Relaxed surfaces of ScCu2Ni3 (P213)

Miller indices refer to the conventional cell with roughly a = 6.7 Å. A slab's termination, or an adsorbate's site, needn't be the most stable one. Unless it was free, the lattice is the bulk crystal's, which may come from another functional.

A (110) slab (24 Cu, 36 Ni and 12 Sc atoms, net moment 7.6 μB), relaxed in r2SCAN with the first 24 atoms held:
72
Lattice="6.687 0 0 0 9.4568 0 0 0 27.9112" pbc="T T F"
Cu 1.683 0 12.194
Cu 5.857 1.19 12.178
Sc 3.333 2.364 12.193
Ni 5.877 3.555 12.19
Cu 1.661 4.713 12.178
Ni 5.853 5.919 12.207
Sc 3.354 7.107 12.178
Ni 5.836 8.255 12.196
Ni 0.851 2.381 13.341
Ni 4.194 4.711 13.38
Ni 0.81 7.104 13.37
Ni 4.153 9.445 13.351
Ni 2.51 1.174 14.514
Cu 5.004 2.38 14.543
Ni 2.534 3.537 14.531
Sc 6.677 4.728 14.528
Cu 2.513 5.903 14.543
Cu 5.026 7.093 14.527
Ni 2.493 8.295 14.525
Sc 0.01 9.442 14.543
Cu 4.174 0 15.717
Cu 0.83 2.364 15.732
Ni 4.177 4.699 15.717
Ni 0.834 7.122 15.733
Cu 5.915 5.888 7.446
Ni 5.912 1.165 7.566
Sc 3.366 2.372 7.58
Ni 5.902 3.531 7.576
Sc 3.338 7.113 7.602
Ni 5.904 8.305 7.581
Cu 1.567 0.009 7.794
Cu 1.56 4.719 7.783
Ni 4.144 0.012 8.541
Ni 4.132 4.709 8.502
Ni 0.889 7.1 8.539
Ni 0.888 2.361 8.564
Cu 5.017 2.361 9.831
Ni 2.525 3.552 9.798
Ni 2.526 5.896 9.782
Cu 4.997 7.103 9.846
Ni 2.547 8.259 9.806
Cu 2.518 1.166 9.857
Sc 6.661 4.704 9.874
Sc 6.633 9.455 9.872
Ni 0.825 2.398 10.985
Cu 4.184 4.731 10.966
Cu 0.829 7.086 10.984
Ni 4.19 9.423 10.972
Ni 5.846 1.196 16.92
Sc 3.344 2.383 16.895
Ni 5.842 3.529 16.93
Cu 1.706 4.732 16.885
Cu 5.852 5.929 16.897
Sc 3.322 7.096 16.904
Ni 5.87 8.286 16.917
Cu 1.675 9.44 16.856
Ni 4.15 0.006 18.108
Ni 0.86 2.339 18.091
Ni 4.147 4.727 18.112
Ni 0.876 7.111 18.095
Sc 0.024 0.024 19.128
Sc 0.047 4.685 19.128
Cu 4.959 2.352 19.225
Cu 4.957 7.095 19.233
Ni 2.482 3.557 19.286
Ni 2.532 5.926 19.288
Ni 2.594 8.235 19.328
Cu 2.575 1.213 19.458
Ni 0.555 2.402 20.336
Ni 4.468 9.404 20.337
Cu 4.333 4.676 20.426
Cu 0.596 7.108 20.412

A (110) slab (24 Cu, 36 Ni and 12 Sc atoms, net moment 8.3 μB), relaxed in r2SCAN:
72
Lattice="6.687 0 0 0 9.4568 0 0 0 29.1014" pbc="T T F"
Cu 0.991 7.215 7.513
Ni 3.928 9.323 7.577
Cu 5.89 1.153 8.519
Sc 3.307 2.362 8.749
Ni 5.905 3.561 8.739
Ni 5.94 5.876 8.694
Ni 5.831 8.256 8.674
Sc 3.427 7.054 8.769
Cu 1.669 9.38 8.805
Cu 1.568 4.789 8.904
Ni 0.855 2.345 9.716
Ni 4.17 4.705 9.738
Ni 4.179 0.021 9.812
Ni 0.83 7.111 9.824
Ni 2.503 1.163 10.974
Cu 4.978 2.361 11.025
Ni 2.525 3.528 10.953
Sc 6.633 4.717 11.05
Cu 2.516 5.888 11.04
Cu 5.049 7.097 11.032
Ni 2.529 8.278 11.008
Sc 0.004 9.45 11.033
Cu 4.179 0.01 12.191
Cu 0.823 2.366 12.169
Ni 4.181 4.683 12.159
Ni 0.827 7.127 12.185
Ni 5.861 1.191 13.396
Sc 3.349 2.381 13.365
Ni 5.832 3.52 13.384
Cu 1.684 4.727 13.391
Cu 5.849 5.918 13.378
Sc 3.341 7.09 13.393
Ni 5.877 8.283 13.386
Cu 1.672 9.443 13.374
Ni 4.154 4.708 14.546
Ni 0.856 7.103 14.52
Ni 0.81 2.385 14.556
Ni 4.2 9.446 14.581
Sc 6.685 0.003 15.709
Cu 2.505 1.174 15.723
Cu 5.028 2.366 15.711
Ni 2.488 3.572 15.717
Sc 0.005 4.711 15.737
Ni 2.518 5.901 15.705
Cu 5.016 7.107 15.728
Ni 2.534 8.266 15.715
Ni 0.837 2.41 16.942
Cu 4.166 4.727 16.932
Cu 0.836 7.082 16.911
Ni 4.17 9.423 16.917
Cu 5.859 1.205 18.061
Sc 3.289 2.376 18.052
Ni 5.868 3.565 18.149
Cu 1.635 4.731 18.076
Ni 5.846 5.93 18.127
Sc 3.348 7.099 18.069
Ni 5.873 8.271 18.094
Cu 1.705 9.452 18.069
Ni 0.835 7.071 19.29
Ni 4.173 9.439 19.278
Ni 0.826 2.388 19.363
Ni 4.198 4.748 19.386
Cu 4.911 2.303 20.198
Sc 0.083 0.038 20.333
Cu 5.012 7.169 20.296
Ni 2.596 1.216 20.407
Ni 2.561 3.531 20.362
Sc 6.65 4.731 20.353
Ni 2.488 8.294 20.428
Cu 2.547 5.94 20.583
Ni 0.585 7.227 21.525
Cu 4.335 9.334 21.588

A (111) slab (24 Cu, 36 Ni and 12 Sc atoms, net moment 6.1 μB), relaxed in r2SCAN with the first 24 atoms held:
72
Lattice="9.4568 0 0 4.7284 8.1898 0 0 0 25.0655" pbc="T T F"
Cu 4.728 2.73 11.336
Cu 9.472 2.721 11.311
Cu 7.077 6.816 11.311
Cu 11.821 6.843 11.311
Ni 7.081 1.338 11.792
Ni 2.347 1.389 11.792
Ni 4.757 5.463 11.792
Cu 9.457 5.46 11.79
Sc 0 0 12.264
Sc 4.743 0.008 12.288
Sc 2.364 4.078 12.288
Sc 7.078 4.103 12.288
Ni 5.891 2.045 13.707
Ni 3.554 2.066 13.707
Cu 8.282 2.052 13.733
Ni 10.648 2.076 13.735
Ni 4.74 4.079 13.707
Ni 5.93 6.12 13.735
Cu 12.995 6.147 13.733
Cu 7.093 8.181 13.733
Ni 11.792 8.184 13.735
Ni 9.474 4.095 13.755
Ni 8.267 6.127 13.755
Ni 10.63 6.157 13.755
Cu 0 0 7.823
Cu 2.38 1.369 7.8
Cu 7.081 1.377 7.8
Cu 4.724 5.444 7.8
Cu 9.457 5.46 7.778
Ni 4.732 0.017 7.883
Ni 2.377 4.083 7.883
Ni 7.076 4.09 7.883
Sc 4.728 2.73 8.43
Sc 9.474 2.76 8.468
Sc 7.11 6.795 8.468
Sc 11.786 6.825 8.468
Ni 8.273 4.786 9.847
Ni 10.632 4.771 9.847
Ni 9.465 6.822 9.847
Ni 1.174 0.686 9.864
Cu 3.552 0.68 9.893
Ni 5.918 0.666 9.867
Ni 8.276 0.674 9.864
Ni 2.346 2.732 9.867
Cu 7.092 2.736 9.893
Cu 3.541 4.774 9.893
Ni 5.921 4.793 9.867
Ni 4.735 6.83 9.864
Cu 0 0 15.183
Cu 7.089 4.115 15.173
Cu 11.805 4.082 15.173
Cu 9.476 8.183 15.173
Cu 4.728 2.73 15.628
Ni 9.472 2.741 15.663
Ni 7.094 6.806 15.663
Ni 11.804 6.833 15.663
Sc 2.363 1.366 16.131
Sc 7.092 1.363 16.131
Sc 4.73 5.46 16.131
Sc 9.457 5.46 16.109
Ni 9.488 1.342 17.502
Ni 4.746 1.359 17.515
Ni 3.533 3.4 17.515
Ni 5.906 3.431 17.515
Ni 10.683 3.372 17.514
Ni 7.036 5.442 17.514
Ni 5.875 7.491 17.502
Ni 13.007 7.546 17.502
Ni 10.651 7.566 17.514
Cu 8.273 3.42 17.636
Cu 11.816 5.455 17.636
Cu 8.282 7.505 17.636

A (100) slab (16 Cu, 24 Ni and 8 Sc atoms, net moment 6 μB), relaxed in r2SCAN:
48
Lattice="6.687 0 0 0 6.687 0 0 0 28.2521" pbc="T T F"
Cu 1.659 1.694 7.801
Cu 0.923 5.946 8.19
Ni 5.901 1.007 8.32
Ni 4.054 2.365 8.277
Ni 2.362 4.077 8.296
Sc 6.669 3.39 9.188
Sc 3.406 6.666 9.161
Cu 4.159 4.154 9.894
Ni 5.869 5.901 9.906
Ni 0.818 0.829 9.961
Ni 2.509 2.509 9.984
Cu 5.025 1.667 10.781
Cu 1.681 5.005 10.794
Cu 2.51 0.813 11.645
Ni 0.819 2.524 11.615
Ni 5.875 4.208 11.586
Ni 4.205 5.846 11.602
Sc 3.329 3.344 12.488
Sc 6.68 6.674 12.466
Ni 4.195 0.785 13.297
Cu 5.835 2.524 13.279
Ni 0.835 4.184 13.256
Ni 2.554 5.804 13.281
Cu 1.678 1.677 14.144
Cu 5.009 5.02 14.108
Ni 5.852 0.84 14.996
Ni 4.133 2.46 14.972
Ni 2.492 4.128 14.956
Cu 0.852 5.867 14.973
Sc 3.358 0 15.764
Sc 0.007 3.331 15.786
Cu 4.177 4.156 16.607
Ni 5.868 5.867 16.637
Ni 0.812 0.865 16.666
Ni 2.482 2.502 16.65
Cu 5.006 1.662 17.458
Cu 1.662 5.01 17.471
Ni 0.818 2.557 18.346
Ni 5.869 4.173 18.291
Ni 4.178 5.853 18.268
Cu 2.528 0.81 18.358
Sc 0.018 0.047 19.064
Sc 3.281 3.322 19.091
Ni 0.786 4.351 19.932
Ni 4.325 0.733 19.956
Ni 2.633 5.708 19.975
Cu 5.764 2.602 20.062
Cu 5.028 5.037 20.451

A (211) slab (32 Cu, 48 Ni and 16 Sc atoms, net moment 10.3 μB), relaxed in r2SCAN with the first 36 atoms held:
96
Lattice="9.4568 0 0 0 11.5822 0 0 0 25.1745" pbc="T T F"
Ni 1.162 1.453 10.849
Cu 3.554 1.451 10.876
Ni 5.92 1.473 10.886
Ni 8.283 1.473 10.856
Ni 0.012 3.37 11.527
Sc 0 7.727 11.537
Ni 7.081 9.147 11.538
Cu 0.015 10.611 11.545
Ni 4.746 3.37 11.577
Sc 4.743 7.727 11.562
Ni 2.347 9.194 11.554
Cu 4.728 10.611 11.572
Ni 1.202 5.286 12.234
Cu 8.267 5.312 12.241
Ni 3.538 5.286 12.255
Ni 5.901 5.314 12.265
Sc 7.078 0.006 12.927
Cu 0 1.451 12.91
Ni 4.757 1.453 12.913
Cu 2.364 2.914 12.919
Cu 7.077 2.889 12.91
Cu 2.364 7.229 12.919
Ni 7.064 7.231 12.922
Sc 2.364 11.564 12.919
Ni 1.191 9.194 13.616
Ni 3.554 9.194 13.586
Ni 5.891 9.175 13.579
Cu 8.282 9.172 13.606
Sc 0.015 3.867 14.292
Sc 4.728 3.867 14.267
Ni 2.352 5.286 14.268
Ni 7.075 5.333 14.284
Cu 0 6.75 14.302
Cu 4.744 6.75 14.275
Ni 0.017 11.092 14.307
Ni 4.74 11.092 14.257
Cu 0.006 9.337 7.424
Cu 2.365 3.309 7.523
Ni 4.732 9.375 7.486
Sc 2.392 7.616 7.602
Sc 7.045 7.668 7.623
Ni 7.018 3.297 7.658
Cu 2.383 10.479 7.797
Cu 7.085 10.499 7.803
Cu 8.325 5.194 8.065
Ni 3.572 5.233 8.161
Ni 5.939 5.245 8.174
Ni 1.263 5.273 8.222
Ni 4.724 7.227 8.707
Ni 9.455 7.21 8.737
Sc 4.729 0.061 8.841
Ni 2.37 1.392 8.779
Ni 7.091 1.391 8.785
Sc 0.024 0.075 8.889
Cu 0.001 2.967 8.906
Cu 4.739 2.97 8.884
Ni 1.187 9.115 9.503
Cu 3.564 9.144 9.545
Ni 5.925 9.106 9.503
Ni 8.281 9.115 9.504
Sc 7.099 3.834 10.207
Sc 2.357 3.852 10.217
Ni 0.011 5.348 10.166
Cu 4.734 5.35 10.182
Cu 2.348 6.732 10.217
Cu 7.097 6.759 10.23
Ni 2.332 11.08 10.206
Cu 7.095 11.071 10.231
Ni 5.931 1.439 14.978
Ni 8.26 1.444 15.006
Ni 1.184 1.46 15
Cu 3.529 1.461 14.96
Sc 2.368 7.729 15.646
Sc 7.088 7.716 15.636
Ni 0.023 9.181 15.645
Cu 4.728 9.172 15.599
Cu 2.361 10.635 15.649
Cu 7.109 10.637 15.64
Ni 2.339 3.368 15.789
Cu 7.088 3.35 15.888
Ni 1.123 5.303 16.276
Ni 5.891 5.364 16.3
Ni 8.296 5.353 16.292
Cu 3.57 5.296 16.398
Cu 0.026 2.912 16.74
Cu 4.704 2.882 16.736
Sc 0.033 0.012 16.879
Ni 0.038 7.287 16.945
Sc 4.733 11.566 16.912
Ni 7.055 1.24 17.018
Ni 2.36 1.365 17.015
Ni 4.759 7.309 16.965
Ni 1.231 9.262 17.585
Ni 3.516 9.279 17.58
Ni 5.92 9.332 17.585
Cu 8.243 9.271 17.682

A (210) slab (32 Cu, 48 Ni and 16 Sc atoms, net moment 11.6 μB), relaxed in r2SCAN:
96
Lattice="6.687 0 0 0 14.9525 0 0 0 26.8343" pbc="T T F"
Sc 3.307 1.47 7.685
Cu 0.926 6.451 7.861
Cu 2.485 10.043 7.863
Ni 4.346 13.897 7.911
Ni 5.849 2.547 7.951
Cu 4.905 11.251 8.443
Cu 1.556 3.691 8.455
Ni 0.766 1.156 8.589
Ni 5.929 4.772 8.593
Ni 4.064 8.543 8.6
Ni 2.627 12.305 8.558
Sc 3.401 5.944 9.012
Sc 0.068 13.455 8.962
Ni 4.135 3.388 9.228
Ni 2.509 14.551 9.242
Ni 5.794 7.023 9.319
Ni 0.854 10.962 9.271
Cu 5.029 0.713 9.701
Cu 1.665 8.213 9.662
Cu 5.908 9.336 9.85
Ni 2.513 1.855 10.031
Ni 0.832 5.627 10.034
Cu 4.18 13.107 10.089
Sc 6.62 2.965 10.479
Sc 3.315 10.439 10.478
Cu 0.853 0.334 10.817
Cu 2.505 4.089 10.835
Ni 4.18 7.854 10.795
Ni 5.876 11.563 10.793
Cu 5.026 5.233 11.189
Cu 1.675 12.681 11.173
Ni 4.178 2.586 11.509
Ni 2.508 6.379 11.524
Ni 0.83 10.077 11.477
Ni 5.873 13.804 11.59
Sc -0.001 7.471 11.912
Sc 3.361 0.022 11.955
Ni 5.839 1.087 12.299
Ni 0.807 4.917 12.298
Ni 2.502 8.589 12.26
Ni 4.209 12.287 12.329
Cu 1.687 2.244 12.684
Cu 4.996 9.72 12.688
Ni 2.506 10.828 13.016
Cu 5.848 3.378 13.058
Cu 4.16 7.11 13.057
Ni 0.811 14.586 13.07
Sc 3.335 4.491 13.434
Sc 6.678 11.957 13.4
Ni 4.155 1.861 13.764
Ni 5.85 5.62 13.819
Cu 0.817 9.338 13.777
Cu 2.505 13.069 13.776
Cu 1.653 6.728 14.146
Cu 5.031 14.203 14.15
Ni 2.496 0.408 14.536
Ni 0.866 4.161 14.505
Ni 4.151 11.53 14.536
Ni 5.845 7.859 14.575
Sc 0.017 1.473 14.879
Sc 3.343 8.976 14.923
Ni 2.529 2.644 15.245
Ni 5.851 10.068 15.31
Ni 0.835 13.862 15.325
Ni 4.173 6.371 15.357
Cu 1.683 11.215 15.645
Cu 5.018 3.767 15.661
Cu 4.196 1.161 16.017
Ni 2.533 4.885 16.042
Ni 0.836 8.594 16.039
Cu 5.848 12.359 15.999
Sc 6.658 6.008 16.356
Sc 3.277 13.483 16.355
Cu 0.837 3.34 16.745
Ni 4.176 10.821 16.8
Ni 5.857 14.593 16.803
Cu 2.565 7.112 16.984
Cu 1.686 0.782 17.133
Cu 5.008 8.234 17.173
Ni 2.45 9.425 17.515
Ni 5.852 1.897 17.592
Ni 4.198 5.485 17.564
Ni 0.791 13.06 17.606
Sc 0.057 10.503 17.822
Sc 3.411 2.993 17.872
Ni 4.109 0.34 18.246
Ni 0.72 7.905 18.234
Ni 2.586 11.675 18.241
Ni 5.971 4.142 18.277
Cu 1.561 5.197 18.391
Cu 4.899 12.756 18.379
Ni 1.003 2.551 18.923
Ni 2.506 13.901 18.883
Cu 5.828 6.404 18.971
Cu 4.269 9.996 18.973
Sc 6.651 0.025 19.15

A (201) slab (32 Cu, 48 Ni and 16 Sc atoms, net moment 11.4 μB), relaxed in r2SCAN:
96
Lattice="6.687 0 0 0 14.9525 0 0 0 26.8327" pbc="T T F"
Cu 1.601 0.821 7.794
Cu 2.501 7.099 7.84
Cu 3.986 10.814 7.827
Ni 0.596 3.177 7.923
Ni 5.976 14.732 7.897
Sc 6.639 5.915 8.337
Sc 3.374 13.542 8.31
Ni 4.228 1.112 8.522
Ni 2.461 4.855 8.567
Ni 0.994 8.704 8.57
Ni 5.831 12.427 8.565
Cu 4.967 3.705 9.086
Cu 1.664 11.219 9.1
Ni 2.544 2.633 9.151
Ni 5.957 10.195 9.219
Ni 0.869 13.798 9.239
Ni 4.167 6.232 9.269
Sc 6.673 1.484 9.807
Sc 3.351 8.958 9.77
Ni 2.542 0.386 10.013
Cu 5.883 7.889 9.973
Ni 4.191 11.58 10.018
Cu 0.847 4.078 10.096
Cu 1.679 6.733 10.445
Cu 5.036 14.21 10.431
Cu 4.143 1.908 10.789
Ni 5.859 5.615 10.803
Ni 0.83 9.381 10.772
Cu 2.517 13.072 10.831
Sc 3.338 4.514 11.211
Sc 6.672 11.968 11.182
Ni 4.177 7.108 11.492
Ni 0.831 14.616 11.52
Ni 5.833 3.41 11.614
Ni 2.552 10.821 11.551
Cu 1.673 2.237 11.947
Cu 5.023 9.74 11.915
Ni 5.849 1.14 12.312
Ni 0.806 4.885 12.325
Ni 2.505 8.571 12.26
Ni 4.209 12.282 12.276
Sc 3.338 0 12.68
Sc 0.025 7.47 12.675
Ni 2.521 6.362 13.004
Cu 5.854 13.84 13.019
Ni 4.182 2.609 13.086
Cu 0.845 10.098 13.069
Cu 5.037 5.245 13.41
Cu 1.693 12.698 13.422
Ni 0.839 0.381 13.746
Cu 2.511 4.103 13.814
Cu 4.188 7.845 13.764
Ni 5.865 11.581 13.829
Sc 6.681 2.99 14.153
Sc 3.368 10.473 14.158
Ni 2.505 1.851 14.521
Ni 4.15 13.058 14.508
Ni 0.866 5.661 14.556
Ni 5.848 9.372 14.573
Cu 5.017 0.753 14.886
Cu 1.68 8.203 14.918
Ni 2.489 14.533 15.218
Ni 4.174 3.327 15.313
Ni 5.896 7.122 15.282
Ni 0.834 10.835 15.34
Sc 6.681 13.429 15.622
Sc 3.328 5.975 15.651
Cu 0.799 1.082 16.044
Cu 5.861 4.871 16.002
Ni 2.515 12.328 16.03
Ni 4.174 8.562 16.061
Cu 1.692 3.733 16.402
Cu 5.022 11.21 16.388
Cu 4.19 13.865 16.737
Ni 5.885 2.604 16.819
Ni 0.848 6.363 16.815
Cu 2.539 10.054 16.86
Sc 3.329 1.506 17.026
Sc 0.008 8.985 17.063
Ni 4.213 4.145 17.594
Ni 2.614 7.748 17.613
Ni 0.824 11.711 17.563
Ni 5.887 0.358 17.681
Cu 5.007 6.724 17.733
Cu 1.623 14.238 17.747
Ni 0.884 1.879 18.311
Ni 2.488 5.516 18.268
Ni 4.337 9.239 18.263
Ni 5.805 13.088 18.265
Sc 0.03 4.401 18.523
Sc 3.295 12.028 18.496
Ni 2.632 3.211 18.936
Ni 3.939 14.766 18.909
Cu 4.945 2.17 19.039
Cu 0.643 7.129 19.006
Cu 5.845 10.844 18.993

A (111) slab (24 Cu, 36 Ni and 12 Sc atoms, net moment 6.1 μB), relaxed in r2SCAN with the first 36 atoms held:
72
Lattice="9.4568 0 0 4.7284 8.1898 0 0 0 25.0655" pbc="T T F"
Cu 9.457 5.46 6.528
Cu 0 0 6.573
Ni 4.732 0.017 6.633
Cu 2.38 1.369 6.55
Cu 7.081 1.377 6.55
Ni 2.377 4.083 6.633
Ni 7.076 4.09 6.633
Cu 4.724 5.444 6.55
Sc 4.728 2.73 7.18
Sc 9.474 2.76 7.218
Sc 7.11 6.795 7.218
Sc 11.786 6.825 7.218
Ni 1.174 0.686 8.614
Cu 3.552 0.68 8.643
Ni 5.918 0.666 8.617
Ni 8.276 0.674 8.614
Ni 2.346 2.732 8.617
Cu 7.092 2.736 8.643
Cu 3.541 4.774 8.643
Ni 5.921 4.793 8.617
Ni 8.273 4.786 8.597
Ni 10.632 4.771 8.597
Ni 4.735 6.83 8.614
Ni 9.465 6.822 8.597
Cu 4.728 2.73 10.086
Cu 9.472 2.721 10.061
Cu 7.077 6.816 10.061
Cu 11.821 6.843 10.061
Ni 7.081 1.338 10.542
Ni 2.347 1.389 10.542
Ni 4.757 5.463 10.542
Cu 9.457 5.46 10.54
Sc 0 0 11.014
Sc 4.743 0.008 11.038
Sc 2.364 4.078 11.038
Sc 7.078 4.103 11.038
Ni 5.891 2.045 12.44
Ni 3.554 2.066 12.44
Ni 4.74 4.079 12.44
Cu 8.284 2.052 12.483
Ni 10.645 2.074 12.508
Ni 9.472 4.1 12.521
Ni 5.931 6.124 12.508
Ni 8.271 6.127 12.521
Cu 12.995 6.148 12.483
Ni 10.627 6.154 12.521
Cu 7.092 8.18 12.483
Ni 11.795 8.182 12.508
Cu 0 0 13.934
Cu 7.092 4.116 13.925
Cu 11.803 4.084 13.925
Cu 9.475 8.18 13.925
Cu 4.728 2.73 14.365
Ni 9.464 2.741 14.424
Ni 7.099 6.813 14.424
Ni 11.807 6.826 14.424
Sc 2.363 1.367 14.883
Sc 7.092 1.363 14.883
Sc 4.731 5.46 14.883
Sc 9.457 5.46 14.876
Ni 9.489 1.342 16.261
Ni 4.746 1.36 16.257
Ni 3.533 3.4 16.257
Ni 5.906 3.43 16.257
Ni 10.683 3.372 16.269
Ni 7.035 5.442 16.269
Ni 5.874 7.491 16.261
Ni 13.007 7.547 16.261
Ni 10.652 7.566 16.269
Cu 8.271 3.418 16.4
Cu 11.818 5.454 16.4
Cu 8.282 7.508 16.4

A (111) slab with H added as an adsorbate (24 Cu, 1 H, 36 Ni and 12 Sc atoms, net moment 6.5 μB), relaxed in r2SCAN with the first 36 atoms held:
73
Lattice="9.4568 0 0 4.7284 8.1898 0 0 0 25.0655" pbc="T T F"
Cu 8.273 3.42 6.179
Cu 11.816 5.455 6.179
Cu 8.282 7.505 6.179
Ni 9.488 1.342 6.314
Ni 4.746 1.359 6.3
Ni 3.533 3.4 6.3
Ni 5.906 3.431 6.3
Ni 10.683 3.372 6.302
Ni 7.036 5.442 6.302
Ni 5.875 7.491 6.314
Ni 13.007 7.546 6.314
Ni 10.651 7.566 6.302
Sc 2.363 1.366 7.685
Sc 7.092 1.363 7.685
Sc 4.73 5.46 7.685
Sc 9.457 5.46 7.706
Cu 4.728 2.73 8.188
Ni 9.472 2.741 8.153
Ni 7.094 6.806 8.153
Ni 11.804 6.833 8.153
Cu 0 0 8.633
Cu 7.089 4.115 8.643
Cu 11.805 4.082 8.643
Cu 9.476 8.183 8.643
Ni 5.891 2.045 10.108
Ni 3.554 2.066 10.108
Cu 8.282 2.052 10.082
Ni 10.648 2.076 10.08
Ni 4.74 4.079 10.108
Ni 9.474 4.095 10.061
Ni 5.93 6.12 10.08
Ni 8.267 6.127 10.061
Cu 12.995 6.147 10.082
Ni 10.63 6.157 10.061
Cu 7.093 8.181 10.082
Ni 11.792 8.184 10.08
Sc 4.749 0.005 11.524
Sc 2.363 4.079 11.525
Sc 7.078 4.105 11.528
Sc 4.727 8.188 11.567
Ni 7.082 1.324 12.018
Ni 2.32 1.397 12.023
Ni 4.767 5.475 12.019
Cu 9.456 5.458 12.033
Cu 4.731 2.731 12.499
Cu 9.475 2.72 12.532
Cu 7.077 6.816 12.542
Cu 11.827 6.841 12.53
Cu 3.563 0.676 13.878
Cu 7.096 2.733 13.915
Cu 3.546 4.767 13.916
Ni 1.183 0.676 13.981
Ni 5.932 0.653 13.964
Ni 8.284 0.673 13.95
Ni 2.349 2.718 13.981
Ni 5.929 4.797 13.952
Ni 8.275 4.785 13.979
Ni 10.637 4.76 13.969
Ni 4.742 6.827 13.956
Ni 9.469 6.814 13.976
Sc 4.737 2.723 15.378
Sc 9.482 2.751 15.358
Sc 7.133 6.812 15.39
Sc 11.778 6.824 15.353
Ni 4.654 0.045 15.939
Ni 2.373 4.107 15.94
Ni 7.075 4.079 15.932
Cu 2.417 1.338 16.034
Cu 7.095 1.379 16.008
Cu 4.723 5.444 16.007
Cu 9.474 5.429 16.038
Cu 14.149 8.173 15.996
H 3.328 0.12 16.859

A (111) slab with H added as an adsorbate (24 Cu, 1 H, 36 Ni and 12 Sc atoms, net moment 6.2 μB), relaxed in r2SCAN with the first 36 atoms held:
73
Lattice="9.4568 0 0 4.7284 8.1898 0 0 0 25.0655" pbc="T T F"
Cu 9.457 5.46 6.528
Cu 0 0 6.573
Ni 4.732 0.017 6.633
Cu 2.38 1.369 6.55
Cu 7.081 1.377 6.55
Ni 2.377 4.083 6.633
Ni 7.076 4.09 6.633
Cu 4.724 5.444 6.55
Sc 4.728 2.73 7.18
Sc 9.474 2.76 7.218
Sc 7.11 6.795 7.218
Sc 11.786 6.825 7.218
Ni 1.174 0.686 8.614
Cu 3.552 0.68 8.643
Ni 5.918 0.666 8.617
Ni 8.276 0.674 8.614
Ni 2.346 2.732 8.617
Cu 7.092 2.736 8.643
Cu 3.541 4.774 8.643
Ni 5.921 4.793 8.617
Ni 8.273 4.786 8.597
Ni 10.632 4.771 8.597
Ni 4.735 6.83 8.614
Ni 9.465 6.822 8.597
Cu 4.728 2.73 10.086
Cu 9.472 2.721 10.061
Cu 7.077 6.816 10.061
Cu 11.821 6.843 10.061
Ni 7.081 1.338 10.542
Ni 2.347 1.389 10.542
Ni 4.757 5.463 10.542
Cu 9.457 5.46 10.54
Sc 0 0 11.014
Sc 4.743 0.008 11.038
Sc 2.364 4.078 11.038
Sc 7.078 4.103 11.038
Ni 5.89 2.043 12.439
Ni 3.553 2.067 12.439
Ni 4.742 4.079 12.439
Cu 8.284 2.053 12.485
Ni 10.645 2.075 12.508
Ni 9.473 4.1 12.515
Ni 5.932 6.123 12.508
Ni 8.272 6.125 12.514
Cu 12.994 6.147 12.485
Ni 10.627 6.154 12.515
Cu 7.093 8.179 12.485
Ni 11.794 8.181 12.508
Cu 0.001 -0.001 13.92
Cu 7.092 4.112 13.916
Cu 11.807 4.083 13.916
Cu 9.474 8.182 13.916
Cu 4.729 2.729 14.365
Ni 9.463 2.746 14.429
Ni 7.106 6.811 14.429
Ni 11.805 6.82 14.429
Sc 2.358 1.363 14.882
Sc 7.098 1.358 14.882
Sc 4.733 5.466 14.882
Sc 9.458 5.459 14.866
Ni 9.497 1.348 16.286
Ni 4.747 1.359 16.257
Ni 3.535 3.399 16.257
Ni 5.908 3.429 16.257
Ni 10.687 3.381 16.263
Ni 7.045 5.434 16.262
Ni 5.879 7.48 16.287
Ni 12.999 7.547 16.286
Ni 10.644 7.562 16.263
Cu 8.274 3.416 16.401
Cu 11.819 5.455 16.401
Cu 8.281 7.505 16.401
H 4.731 8.188 17.324

A (111) slab with N added as an adsorbate (24 Cu, 1 N, 36 Ni and 12 Sc atoms, net moment 6 μB), relaxed in r2SCAN with the first 36 atoms held:
73
Lattice="9.4568 0 0 4.7284 8.1898 0 0 0 25.0655" pbc="T T F"
Cu 9.457 5.46 6.528
Cu 0 0 6.573
Ni 4.732 0.017 6.633
Cu 2.38 1.369 6.55
Cu 7.081 1.377 6.55
Ni 2.377 4.083 6.633
Ni 7.076 4.09 6.633
Cu 4.724 5.444 6.55
Sc 4.728 2.73 7.18
Sc 9.474 2.76 7.218
Sc 7.11 6.795 7.218
Sc 11.786 6.825 7.218
Ni 1.174 0.686 8.614
Cu 3.552 0.68 8.643
Ni 5.918 0.666 8.617
Ni 8.276 0.674 8.614
Ni 2.346 2.732 8.617
Cu 7.092 2.736 8.643
Cu 3.541 4.774 8.643
Ni 5.921 4.793 8.617
Ni 8.273 4.786 8.597
Ni 10.632 4.771 8.597
Ni 4.735 6.83 8.614
Ni 9.465 6.822 8.597
Cu 4.728 2.73 10.086
Cu 9.472 2.721 10.061
Cu 7.077 6.816 10.061
Cu 11.821 6.843 10.061
Ni 7.081 1.338 10.542
Ni 2.347 1.389 10.542
Ni 4.757 5.463 10.542
Cu 9.457 5.46 10.54
Sc 0 0 11.014
Sc 4.743 0.008 11.038
Sc 2.364 4.078 11.038
Sc 7.078 4.103 11.038
Ni 5.89 2.046 12.454
Ni 3.558 2.066 12.454
Cu 8.284 2.051 12.474
Ni 10.646 2.075 12.497
Ni 4.741 4.076 12.455
Ni 9.475 4.099 12.515
Ni 5.933 6.122 12.497
Ni 8.271 6.125 12.514
Cu 12.998 6.147 12.475
Ni 10.628 6.155 12.514
Cu 7.092 8.181 12.475
Ni 11.795 8.18 12.497
Cu 2.356 4.081 13.937
Cu 7.091 4.111 13.938
Cu 4.733 8.188 13.934
Cu 9.478 8.185 13.938
Cu 4.731 2.728 14.399
Ni 9.465 2.731 14.407
Ni 7.095 6.818 14.407
Ni 11.82 6.827 14.407
Sc 2.37 1.367 14.873
Sc 7.094 1.362 14.871
Sc 4.735 5.454 14.873
Sc 9.46 5.458 14.869
Ni 9.513 1.337 16.248
Ni 10.673 3.382 16.243
Ni 7.063 5.448 16.243
Ni 5.868 7.474 16.25
Ni 10.654 7.539 16.245
Ni 13.005 7.561 16.249
Ni 4.766 1.316 16.388
Ni 3.501 3.405 16.392
Cu 8.282 3.407 16.377
Ni 5.944 3.457 16.386
Cu 11.83 5.457 16.375
Cu 8.277 7.508 16.375
N 4.741 2.726 17.415
